Relaxed point defects in CsErS2 (R-3m)

Each is one defect in a periodic cell, named by the atoms that it adds and removes. Nearby atoms may have rearranged, and its site needn't be the most stable one. Unless it was free, the lattice is the bulk crystal's, which may come from another functional.

One interstitial H atom (Cs12Er12HS24, charge +1), relaxed in r2SCAN+rVV10:
49
Lattice="-8.027 2.3172 -8.0071 -2.0067 -8.1102 -8.0071 -10.0337 1.1586 8.0071" pbc="T T T"
Er -10.005 -3.358 -12.109
S -6.064 -5.806 -10.598
S -12.004 -2.328 -10.572
S -8.044 -2.322 -10.574
S -10.145 -5.797 -10.474
Cs -16.044 -4.612 -8.055
Cs -8.007 -4.61 -7.968
Cs -4.035 -4.638 -8.026
Cs -10.026 -1.149 -8.025
Cs -12.097 -4.598 -7.936
S -8.023 -6.945 -5.463
S -18.073 -3.464 -5.48
S -14.062 -3.467 -5.456
S -10.032 -3.461 -5.463
S -6.007 -3.457 -5.451
S -12.082 -0.014 -5.496
S -8.026 0.036 -5.465
S -3.979 -6.957 -5.432
Er -5.881 1.124 -4.205
Er -10.133 1.102 -4.091
Er -14.02 -5.777 -4.001
Er -10.021 -5.775 -4.008
Er -6.012 -5.788 -4.012
Er -16.051 -2.309 -4.007
Er -12.051 -2.323 -4.01
Er -8.029 -2.298 -4.02
Er -4.01 -2.314 -4.001
Er -14.065 1.165 -4.004
S -12.04 -4.623 -2.556
S -8.013 -4.61 -2.566
S -14.051 -1.157 -2.559
S -10.029 -1.14 -2.577
S -6.032 -1.06 -2.576
S -2.015 -1.147 -2.562
S -16.053 2.331 -2.554
S -12.028 2.318 -2.576
H -7.284 1.265 -2.248
Cs -12.024 0.003 -0.052
Cs -12.052 -6.941 -0.024
Cs -10.035 -3.472 -0.034
Cs -6.026 -3.453 -0.026
Cs -16.063 -0.005 -0.035
Cs -4.007 0.025 -0.015
Cs -8.069 -0.065 0.123
S -12.039 -2.278 2.519
S -13.988 1.136 2.482
S -8.038 -2.322 2.559
S -10.035 1.168 2.557
Er -10.024 -1.134 4.014

One interstitial H atom (Cs12Er12HS24, charge -1), loosely relaxed in r2SCAN+rVV10:
49
Lattice="-8.027 2.3172 -8.0071 -2.0067 -8.1102 -8.0071 -10.0337 1.1586 8.0071" pbc="T T T"
Cs -10.022 -5.789 -15.976
Er -10.045 -3.469 -12.007
S -6.029 -6.009 -10.535
S -10.05 -5.801 -10.536
S -12.066 -2.315 -10.527
S -8.219 -2.216 -10.533
H -6.016 -3.479 -9.558
Cs -8.002 -4.622 -8.053
Cs -12.038 -4.608 -7.967
Cs -10.06 -1.145 -7.973
Cs -16.063 -4.628 -7.936
Cs -14.083 -1.18 -7.93
S -12.027 0.005 -5.454
S -4.032 -6.958 -5.44
S -8.025 -6.939 -5.443
S -18.03 -3.46 -5.351
S -10.019 -3.48 -5.44
S -6.021 -3.478 -5.432
S -8.042 -0.013 -5.441
S -14.082 -3.45 -5.34
S -16.048 -0.041 -5.34
Er -14.049 -5.801 -3.993
Er -10.027 -5.792 -3.98
Er -6.026 -5.783 -3.984
Er -12.028 -2.315 -3.985
Er -8.018 -2.325 -3.985
Er -4.023 -2.323 -3.986
Er -6.022 1.145 -4
Er -14.036 1.168 -3.986
Er -10.036 1.156 -3.975
Er -16.058 -2.318 -3.573
S -12.022 -4.642 -2.526
S -8.036 -4.637 -2.512
S -10.002 -1.163 -2.518
S -6.029 -1.182 -2.519
S -2.006 -1.158 -2.532
S -13.856 -1.047 -2.519
S -16.052 2.332 -2.528
S -12.026 2.345 -2.518
Cs -14.067 -3.466 -0.044
Cs -16.05 -0.021 -0.042
Cs -11.998 0.025 0.031
Cs -8.003 -0.011 0.039
Cs -4.017 -0.033 0.032
Cs -10.032 -3.485 0.073
S -12.067 -2.305 2.539
S -14.049 1.133 2.543
S -10.019 1.165 2.556
Er -10.045 -1.159 4.013

One interstitial H atom (Cs12Er12HS24, atomic moments summing to 0.6 μB), loosely relaxed in r2SCAN+rVV10:
49
Lattice="-8.027 2.3172 -8.0071 -2.0067 -8.1102 -8.0071 -10.0337 1.1586 8.0071" pbc="T T T"
Er -10.053 -3.439 -12.059
S -5.969 -5.752 -10.585
S -10.167 -5.725 -10.557
S -12.048 -2.31 -10.582
S -8.041 -2.315 -10.586
H -8.688 -6.575 -9.909
Cs -16.078 -4.635 -8.014
Cs -12.086 -4.612 -8.014
Cs -8.035 -4.618 -8.027
Cs -10.047 -1.155 -8.031
Cs -6.037 -1.16 -8.018
S -8.033 -6.954 -5.479
S -4.032 -6.955 -5.488
S -14.051 -3.467 -5.486
S -10.05 -3.477 -5.483
S -6.03 -3.485 -5.489
S -12.066 0 -5.498
S -8.037 0.005 -5.452
S -18.078 -3.481 -5.443
Er -10.079 1.142 -4.055
Er -14.056 -5.782 -4.02
Er -10.037 -5.793 -4.032
Er -6.029 -5.793 -4.027
Er -16.053 -2.312 -4.024
Er -12.053 -2.316 -4.024
Er -8.036 -2.327 -4.031
Er -4.032 -2.319 -4.025
Er -6.01 1.145 -3.955
Er -14.066 1.159 -4.03
S -12.034 -4.632 -2.577
S -8.036 -4.643 -2.572
S -10.044 -1.157 -2.578
S -6.036 -1.226 -2.579
S -2.016 -1.157 -2.575
S -14.049 -1.146 -2.568
S -16.063 2.321 -2.569
S -12.064 2.319 -2.58
Cs -4.061 0.03 -0.059
Cs -14.051 -3.479 -0.025
Cs -10.032 -3.477 -0.024
Cs -6.036 -3.478 -0.03
Cs -12.043 0.014 -0.026
Cs -8.042 0.001 -0.025
Cs -0.016 -0.003 -0.007
S -12.049 -2.303 2.518
S -8.042 -2.315 2.522
S -14.062 1.165 2.549
S -10.046 1.162 2.53
Er -10.036 -1.151 3.984
